Relaxed crystal structures

Rb2KGaF6 (Fm-3m), relaxed in LDA:
{"group": "Fm-3m", "cell": {"a": 8.582}, "sites": [["Rb", "8c", 0.25, 0.25, 0.25], ["K", "4a", 0, 0, 0], ["Ga", "4b", 0.5, 0.5, 0.5], ["F", "24e", 0.2814, 0, 0]]}

RbK2AlF6 (Fm-3m), relaxed in r2SCAN:
{"group": "Fm-3m", "cell": {"a": 8.783}, "sites": [["K", "8c", 0.25, 0.25, 0.25], ["Rb", "4a", 0, 0, 0], ["Al", "4b", 0.5, 0.5, 0.5], ["F", "24e", 0.2943, 0, 0]]}

RbK2ScF6 (Fm-3m), relaxed in r2SCAN:
{"group": "Fm-3m", "cell": {"a": 9.203}, "sites": [["K", "8c", 0.25, 0.25, 0.25], ["Rb", "4a", 0, 0, 0], ["Sc", "4b", 0.5, 0.5, 0.5], ["F", "24e", 0.282, 0, 0]]}

Rb2KBF6 (Fm-3m), relaxed in r2SCAN:
{"group": "Fm-3m", "cell": {"a": 8.339}, "sites": [["Rb", "8c", 0.25, 0.25, 0.25], ["K", "4a", 0, 0, 0], ["B", "4b", 0.5, 0.5, 0.5], ["F", "24e", 0.3038, 0, 0]]}
